Relaxed point defects in CdZn7Se8 (F-43m)

Each is one defect in a periodic cell, named by the atoms that it adds and removes. Nearby atoms may have rearranged, and its site needn't be the most stable one. Unless it was free, the lattice is the bulk crystal's, which may come from another functional.

In in place of one Zn atom (Cd4InSe32Zn27, charge +1), loosely relaxed in r2SCAN:
64
Lattice="0 11.4517 0 -11.4517 0 0 0 0 11.4517" pbc="T T T"
Zn -8.59 2.859 0.005
Zn -2.856 8.594 0
Se -7.165 1.42 1.423
Se -10.03 4.284 1.423
Se -1.424 7.162 1.419
Se -4.288 10.025 1.419
Se -1.496 1.494 1.494
Se -4.233 4.228 1.488
Se -7.221 7.216 1.49
Se -9.955 9.953 1.494
Zn -5.708 2.823 2.812
Zn -8.626 5.739 2.813
Zn -2.817 5.702 2.81
Zn -5.749 8.634 2.81
Zn -8.591 0.003 2.856
Zn -11.447 2.859 2.856
Zn -0.006 8.594 2.851
Zn -2.855 11.444 2.851
Se -4.221 1.501 4.216
Se -7.222 4.226 4.24
Se -1.493 4.231 4.228
Se -9.948 7.228 4.216
Se -4.226 7.223 4.223
Se -7.219 9.957 4.229
Se -10.028 1.422 4.286
Se -1.423 10.026 4.284
Zn -11.45 0 5.722
Cd -5.712 0.01 5.712
Zn -2.814 2.821 5.7
Cd -11.438 5.735 5.711
In -5.716 5.732 5.712
Zn -8.628 8.634 5.701
Zn -2.813 8.634 5.746
Zn -8.632 2.813 5.75
Se -1.428 1.419 7.161
Se -7.223 1.483 7.222
Se -9.964 4.224 7.22
Se -4.242 4.225 7.216
Se -7.224 7.206 7.216
Se -1.492 7.215 7.219
Se -10.03 10.022 7.161
Se -4.232 9.955 7.218
Zn -2.86 0.003 8.589
Zn -5.752 2.817 8.628
Zn -0.01 2.858 8.587
Zn -8.634 5.696 8.628
Zn -2.818 5.739 8.622
Zn -11.447 8.59 8.589
Zn -5.71 8.629 8.622
Zn -8.591 11.438 8.588
Se -9.947 1.503 9.943
Se -4.221 7.227 9.943
Se -4.29 1.422 10.024
Se -7.223 4.226 9.96
Se -1.427 4.284 10.027
Se -10.028 7.159 10.025
Se -7.164 10.021 10.027
Se -1.497 9.953 9.952
Cd -11.441 0.008 11.439
Zn -5.725 0 11.447
Zn -2.859 2.858 11.444
Zn -11.45 5.725 11.447
Cd -5.715 5.735 11.436
Zn -8.591 8.59 11.444

In in place of one Zn atom (Cd4InSe32Zn27, charge -1), loosely relaxed in r2SCAN:
64
Lattice="0 11.4517 0 -11.4517 0 0 0 0 11.4517" pbc="T T T"
Zn -0.021 5.726 0.018
Zn -2.854 8.585 0.009
Zn -5.716 11.424 0.019
Se -7.167 1.383 1.37
Se -10.054 4.272 1.362
Se -1.435 7.158 1.433
Se -4.284 10.003 1.43
Se -1.489 1.477 1.488
Se -4.199 4.221 1.467
Se -7.214 7.23 1.468
Se -9.959 9.948 1.49
Zn -5.709 2.787 2.745
Zn -8.649 5.721 2.747
Zn -8.585 0.013 2.84
Zn -11.421 2.851 2.832
Zn -2.851 11.42 2.848
Zn -2.867 5.749 2.867
Zn -5.686 8.563 2.866
Zn -0.011 8.585 2.853
Se -7.371 4.059 3.935
Se -4.201 1.498 4.199
Se -1.467 4.221 4.198
Se -9.933 7.233 4.203
Se -7.208 9.968 4.201
Se -10.06 1.379 4.275
Se -4.29 7.145 4.288
Se -1.434 10.002 4.282
Zn -8.605 2.834 5.646
Cd -5.706 0.011 5.706
Zn -2.746 2.787 5.705
Cd -11.427 5.728 5.706
Zn -2.868 8.563 5.685
Zn -8.653 8.699 5.707
Zn -0.022 11.422 5.715
In -6.016 5.445 6.011
Se -1.371 1.385 7.165
Se -7.202 1.523 7.2
Se -9.914 4.235 7.203
Se -1.468 7.231 7.211
Se -4.203 9.968 7.208
Se -10.058 10.074 7.165
Se -3.937 4.062 7.366
Se -7.393 7.525 7.393
Zn -8.56 0.008 8.56
Zn -2.839 0.014 8.583
Zn -5.647 2.836 8.601
Zn -11.43 2.875 8.56
Zn -2.747 5.722 8.645
Zn -8.609 5.79 8.609
Zn -11.427 8.601 8.583
Zn -5.708 8.699 8.654
Se -9.927 1.51 9.926
Se -7.203 4.237 9.914
Se -4.204 7.232 9.932
Se -1.49 9.95 9.958
Se -4.276 1.381 10.055
Se -1.367 4.271 10.053
Se -10.062 7.164 10.06
Se -7.167 10.072 10.059
Cd -11.421 0.011 11.421
Zn -2.835 2.85 11.42
Zn -8.559 2.875 11.427
Cd -5.705 5.729 11.427
Zn -8.585 8.6 11.426

In in place of one Zn atom (Cd4InSe32Zn27, atomic moments summing to 0.7 μB), relaxed in r2SCAN:
64
Lattice="0 11.4517 0 -11.4517 0 0 0 0 11.4517" pbc="T T T"
Zn -2.854 8.586 0.003
Se -7.171 1.396 1.398
Se -10.043 4.271 1.399
Se -1.41 7.159 1.408
Se -4.282 10.029 1.407
Se -1.493 1.484 1.49
Se -4.222 4.215 1.485
Se -7.221 7.215 1.486
Se -9.953 9.946 1.493
Zn -11.438 2.849 2.849
Zn -5.723 2.798 2.791
Zn -8.637 5.714 2.794
Zn -2.809 5.712 2.807
Zn -5.723 8.626 2.81
Zn -2.851 11.432 2.849
Zn -8.587 0.001 2.853
Zn -0.004 8.586 2.853
Se -7.292 4.143 4.123
Se -4.211 1.495 4.209
Se -1.486 4.216 4.22
Se -9.942 7.224 4.211
Se -4.167 7.268 4.166
Se -7.219 9.951 4.222
Se -10.039 1.4 4.279
Se -1.409 10.029 4.28
Cd -5.709 0.005 5.708
Zn -8.626 2.814 5.709
Zn -2.793 2.799 5.72
Cd -11.436 5.727 5.708
In -5.742 5.694 5.741
Zn -8.635 8.641 5.72
Zn -2.812 8.627 5.722
Zn -11.448 11.443 5.723
Se -1.4 1.397 7.168
Se -7.218 1.49 7.216
Se -9.949 4.221 7.216
Se -1.487 7.215 7.219
Se -10.04 10.036 7.166
Se -4.223 9.952 7.218
Se -4.124 4.143 7.29
Se -7.294 7.312 7.293
Zn -2.854 0.001 8.586
Zn -5.711 2.814 8.625
Zn 0 2.859 8.582
Zn -8.626 5.726 8.625
Zn -2.796 5.714 8.636
Zn -11.441 8.587 8.587
Zn -5.721 8.642 8.635
Zn -8.583 11.441 8.582
Se -9.939 1.502 9.938
Se -7.217 4.221 9.948
Se -4.212 7.224 9.941
Se -4.281 1.4 10.038
Se -1.401 4.272 10.041
Se -10.039 7.159 10.038
Se -1.494 9.947 9.952
Se -7.167 10.036 10.039
Cd -11.433 0.003 11.432
Zn -2.851 2.849 11.436
Zn -11.449 5.717 11.447
Cd -5.709 5.728 11.435
Zn -8.588 8.587 11.439
Zn -5.724 11.443 11.446
Zn -8.583 2.859 11.45

In in place of one Zn atom (Cd4InSe32Zn27, charge +1), relaxed in HSE06:
64
Lattice="0 11.4517 0 -11.4517 0 0 0 0 11.4517" pbc="T T T"
Zn -8.592 2.857 0.006
Zn -2.855 8.595 0.003
Se -7.163 1.423 1.426
Se -10.026 4.286 1.426
Se -1.428 7.158 1.424
Se -4.291 10.02 1.424
Se -1.494 1.49 1.49
Se -4.234 4.23 1.485
Se -7.219 7.214 1.485
Se -9.959 9.955 1.49
Zn -5.707 2.827 2.819
Zn -8.623 5.742 2.82
Zn -2.822 5.701 2.819
Zn -5.749 8.627 2.819
Zn -8.593 0.004 2.855
Zn -11.445 2.856 2.855
Zn -0.008 8.595 2.851
Zn -2.854 11.441 2.851
Se -4.221 1.495 4.218
Se -7.225 4.225 4.231
Se -1.488 4.229 4.231
Se -9.954 7.228 4.218
Se -4.224 7.225 4.22
Se -7.22 9.962 4.231
Se -10.023 1.426 4.288
Se -1.428 10.02 4.288
Zn -11.449 -0.001 5.722
Cd -5.714 0.008 5.711
Zn -8.625 2.824 5.747
Zn -2.823 2.827 5.703
Cd -11.439 5.734 5.711
In -5.722 5.727 5.718
Zn -8.622 8.626 5.703
Zn -2.823 8.627 5.746
Se -1.431 1.423 7.159
Se -7.221 1.481 7.216
Se -9.968 4.228 7.218
Se -4.236 4.226 7.221
Se -7.223 7.214 7.22
Se -1.488 7.214 7.215
Se -10.026 10.017 7.16
Se -4.234 9.961 7.216
Zn -2.859 0.004 8.589
Zn -5.75 2.824 8.621
Zn -0.01 2.858 8.588
Zn -8.625 5.699 8.621
Zn -2.823 5.742 8.619
Zn -11.446 8.591 8.589
Zn -5.707 8.626 8.619
Zn -8.591 11.439 8.587
Se -9.949 1.499 9.944
Se -4.222 7.227 9.949
Se -4.291 1.426 10.019
Se -7.222 4.228 9.963
Se -1.431 4.285 10.022
Se -10.023 7.158 10.019
Se -7.164 10.017 10.022
Se -1.494 9.955 9.955
Cd -11.442 0.007 11.438
Zn -5.725 -0.001 11.445
Zn -2.859 2.856 11.442
Zn -11.449 5.725 11.445
Cd -5.715 5.734 11.435
Zn -8.593 8.59 11.442

In in place of one Zn atom (Cd4InSe32Zn27, atomic moments summing to 0.7 μB), relaxed in HSE06:
64
Lattice="0 11.4517 0 -11.4517 0 0 0 0 11.4517" pbc="T T T"
Zn -8.586 2.862 -0.001
Zn -2.854 8.594 0.003
Se -7.167 1.408 1.403
Se -10.04 4.281 1.403
Se -1.413 7.162 1.409
Se -4.286 10.035 1.409
Se -1.489 1.487 1.485
Se -4.229 4.229 1.483
Se -7.219 7.219 1.482
Se -9.96 9.958 1.486
Zn -5.725 2.82 2.806
Zn -8.628 5.723 2.806
Zn -2.823 5.724 2.818
Zn -5.724 8.625 2.819
Zn -8.59 0.007 2.851
Zn -11.442 2.858 2.851
Zn -0.007 8.594 2.851
Zn -2.854 11.442 2.85
Se -7.29 4.158 4.135
Se -4.218 1.501 4.213
Se -1.487 4.229 4.224
Se -9.947 7.23 4.213
Se -4.175 7.273 4.171
Se -7.219 9.96 4.224
Se -10.039 1.409 4.28
Se -1.414 10.035 4.282
Zn -11.449 -0.001 5.721
Cd -5.713 0.01 5.708
Zn -8.622 2.827 5.713
Zn -2.811 2.821 5.721
Cd -11.438 5.735 5.708
In -5.741 5.705 5.735
Zn -8.627 8.637 5.721
Zn -2.823 8.625 5.721
Se -1.408 1.409 7.162
Se -7.217 1.493 7.212
Se -9.955 4.231 7.213
Se -1.487 7.22 7.215
Se -10.039 10.04 7.162
Se -4.229 9.961 7.215
Se -4.14 4.159 7.285
Se -7.288 7.307 7.284
Zn -2.855 0.007 8.587
Zn -5.717 2.827 8.617
Zn -0.003 2.862 8.582
Zn -8.621 5.731 8.617
Zn -2.81 5.723 8.623
Zn -11.442 8.594 8.586
Zn -5.725 8.638 8.623
Zn -8.586 11.445 8.582
Se -9.947 1.501 9.942
Se -4.218 7.23 9.942
Se -4.284 1.409 10.035
Se -7.217 4.231 9.95
Se -1.408 4.281 10.035
Se -10.039 7.165 10.035
Se -7.167 10.04 10.035
Se -1.49 9.958 9.956
Cd -11.438 0.009 11.434
Zn -5.725 -0.001 11.445
Zn -2.854 2.858 11.438
Zn -11.449 5.724 11.445
Cd -5.713 5.735 11.433
Zn -8.59 8.594 11.438

In in place of one Zn atom (Cd4InSe32Zn27, charge -1), relaxed in HSE06:
64
Lattice="0 11.4517 0 -11.4517 0 0 0 0 11.4517" pbc="T T T"
Zn -0.02 5.742 0.018
Zn -2.85 8.595 0.017
Zn -5.704 11.419 0.016
Se -7.157 1.385 1.366
Se -10.053 4.283 1.36
Se -7.186 7.247 1.444
Se -1.483 1.477 1.482
Se -4.191 4.25 1.451
Se -1.457 7.156 1.455
Se -9.964 9.959 1.481
Se -4.29 9.985 1.457
Zn -5.696 2.823 2.724
Zn -8.621 5.748 2.713
Zn -8.582 0.016 2.836
Zn -11.424 2.86 2.832
Zn -0.018 8.595 2.849
Zn -2.851 11.428 2.849
Zn -2.921 5.78 2.919
Zn -5.663 8.517 2.92
Se -7.35 4.098 3.921
Se -4.192 1.53 4.19
Se -1.453 4.249 4.189
Se -9.915 7.246 4.184
Se -7.19 9.984 4.193
Se -10.058 1.384 4.268
Se -1.459 9.985 4.288
Se -4.407 7.031 4.406
Cd -5.687 0.027 5.684
Zn -8.592 2.848 5.651
Zn -2.728 2.823 5.695
Cd -11.406 5.748 5.684
Zn -2.921 8.518 5.663
Zn -8.618 8.696 5.693
Zn -0.018 11.418 5.704
In -6.334 5.077 6.331
Se -1.367 1.387 7.155
Se -7.191 1.51 7.189
Se -9.929 4.245 7.193
Se -1.445 7.248 7.185
Se -4.195 9.985 7.188
Se -10.044 10.067 7.153
Se -3.923 4.1 7.348
Se -7.329 7.488 7.329
Zn -8.558 0.002 8.557
Zn -2.836 0.016 8.58
Zn -5.653 2.848 8.591
Zn -11.438 2.878 8.56
Zn -2.715 5.749 8.619
Zn -8.596 5.787 8.595
Zn -11.424 8.61 8.579
Zn -5.693 8.698 8.618
Se -9.922 1.513 9.92
Se -7.196 4.245 9.927
Se -4.185 7.247 9.914
Se -1.482 9.959 9.963
Se -7.154 10.067 10.044
Se -4.268 1.385 10.055
Se -1.362 4.284 10.052
Se -10.054 7.176 10.054
Cd -11.415 0.025 11.414
Zn -8.561 2.877 11.436
Zn -2.833 2.86 11.423
Cd -5.686 5.748 11.403
Zn -8.58 8.61 11.424

One Zn vacancy (Cd4Se32Zn27, net moment 0.9 μB), relaxed in r2SCAN:
63
Lattice="0 11.4517 0 -11.4517 0 0 -11.4517 11.4517 11.4517" pbc="T T T"
Zn -5.732 0.013 0.013
Zn -2.836 2.825 0.044
Zn -8.627 2.92 0.048
Zn -11.398 5.683 0.043
Zn -2.844 8.588 0.022
Cd -11.5 0.088 0.088
Se -7.174 1.431 1.431
Se -12.883 7.142 1.436
Se -4.287 10.026 1.429
Se -4.248 4.233 1.493
Se -10.052 4.259 1.467
Se -7.222 7.236 1.496
Se -9.96 9.972 1.501
Se -12.913 1.614 1.614
Zn -8.627 5.678 2.806
Zn -2.836 11.496 2.825
Zn -5.752 2.863 2.863
Zn -14.287 5.682 2.901
Zn -11.466 8.589 2.863
Zn -5.704 8.589 2.863
Zn -8.627 11.499 2.92
Se -12.913 4.112 4.112
Se -9.96 7.205 4.224
Se -7.222 9.941 4.23
Se -4.248 12.945 4.233
Se -7.174 4.295 4.295
Se -15.739 7.151 4.296
Se -12.883 10.036 4.29
Se -10.052 12.918 4.259
Cd -11.5 5.638 5.638
Zn -5.732 5.713 5.713
Zn -14.295 8.59 5.704
Zn -8.602 8.578 5.731
Cd -5.735 11.442 5.736
Zn -11.398 11.495 5.683
Zn -8.627 14.258 5.678
Zn -14.287 14.353 5.682
Se -12.883 12.888 7.142
Se -18.607 7.156 7.156
Se -12.93 7.202 7.202
Se -15.666 9.949 7.228
Se -10.018 10.018 7.16
Se -18.674 12.948 7.236
Se -15.739 15.748 7.151
Se -9.96 15.676 7.205
Zn -17.185 8.589 8.589
Zn -11.438 8.589 8.589
Zn -8.602 11.447 8.6
Zn -14.295 11.473 8.588
Zn -17.155 14.315 8.589
Zn -11.466 14.315 8.589
Zn -14.295 17.156 8.59
Zn -8.602 17.183 8.578
Se -18.674 15.681 9.941
Se -15.666 18.68 9.949
Se -18.607 10.021 10.021
Se -12.93 9.975 9.975
Se -15.739 12.881 10.026
Se -21.412 12.953 9.972
Se -12.883 15.741 10.036
Se -10.018 18.612 10.018
Cd -17.187 17.187 11.442
Zn -20.053 20.052 11.447
